Relaxed structures: In0.25Al0.1875Ga0.5625As/Al0.625Ga0.375As0.75Sb0.25 on GaAs(001)

Each layer is strained to the substrate's lattice, and an alloy is one quasirandom cell.

A superlattice of the two layers (Al22As43Ga19In7Sb5), relaxed in r2SCAN:
96
Lattice="7.9917 0 0 0 7.9917 0 0 0 35.3035" pbc="T T T"
Ga 0.004 4.021 0.714
Ga 3.995 4.02 0.711
In 4.035 7.974 0.689
In 7.957 7.973 0.726
As 1.989 4.088 2.117
As 6.01 4.001 2.169
As 2.01 7.886 2.283
As 5.985 0.007 2.398
In 1.979 2.038 3.701
Al 6.015 2.06 3.701
Ga 1.982 5.94 3.708
Al 6.01 5.942 3.694
As 3.999 5.883 5.084
As 4.094 2.104 5.167
As 7.988 5.975 5.168
As 7.898 2 5.254
Ga 4.006 4.013 6.633
Ga 7.982 4.007 6.631
In 4.01 7.969 6.632
Ga 7.98 7.966 6.647
As 1.996 3.996 8.035
As 5.995 4.002 8.05
As 1.91 7.99 8.162
As 6.086 7.982 8.183
Ga 1.979 2.046 9.524
Al 6.01 2.042 9.519
Ga 1.979 5.945 9.519
Ga 6.008 5.944 9.51
As 4.001 2.084 10.918
As 4.008 5.915 10.898
As 7.974 5.891 10.935
As 7.983 2.105 10.957
Ga 4.018 4.014 12.422
Ga 7.963 4.013 12.467
In 4.014 7.983 12.459
In 7.969 7.981 12.461
As 2.005 4.086 13.814
As 5.98 3.998 13.941
As 1.996 7.9 14.048
As 5.991 0.01 14.132
In 2.001 2.073 15.439
Ga 2 5.918 15.425
Al 5.989 5.96 15.447
Al 5.991 2.041 15.461
As 0.009 5.942 16.871
As 3.983 5.946 16.872
As 4.084 2.038 16.974
As 7.904 2.04 16.973
Al 0.081 7.965 18.27
Al 3.906 7.966 18.264
Al 4.016 4.018 18.389
Al 7.968 4.017 18.399
As 2.004 3.999 19.769
As 2 7.988 19.79
Sb 5.984 7.974 19.82
As 5.985 4.018 19.853
Al 2.008 2.026 21.209
Al 2.009 5.965 21.214
Al 5.98 2.093 21.342
Ga 5.98 5.919 21.369
As 0.038 2.033 22.668
As 3.954 2.032 22.722
As 0.045 5.96 22.679
As 3.948 5.96 22.735
Al 0.093 0.001 24.028
Al 3.89 0.002 24.105
Ga 0.015 3.998 24.138
Ga 3.977 3.996 24.217
Sb 6.025 0.001 25.595
As 1.956 3.992 25.598
As 6.034 3.994 25.61
As 1.954 7.989 25.588
Al 1.898 2.004 27.001
Ga 1.922 5.976 27.012
Ga 6.094 2.077 27.127
Ga 6.097 5.914 27.123
As 0.052 2.025 28.593
Sb 3.959 2.03 28.586
As 0.052 5.968 28.59
Sb 3.97 5.968 28.596
Al 0.092 0 29.991
Al 0.038 3.995 30.063
Al 3.872 0.008 30.193
Al 3.975 3.992 30.269
As 6.05 3.977 31.545
As 1.928 0.005 31.646
Sb 6.032 0.015 31.615
As 1.948 3.992 31.607
Al 1.974 5.964 33.048
Al 1.971 2.03 33.065
Al 6.019 2.133 33.133
Ga 6.019 5.872 33.069
As 4.002 5.888 34.442
As 0.016 2.101 34.532
As 3.981 2.109 34.486
As 7.989 5.896 34.484
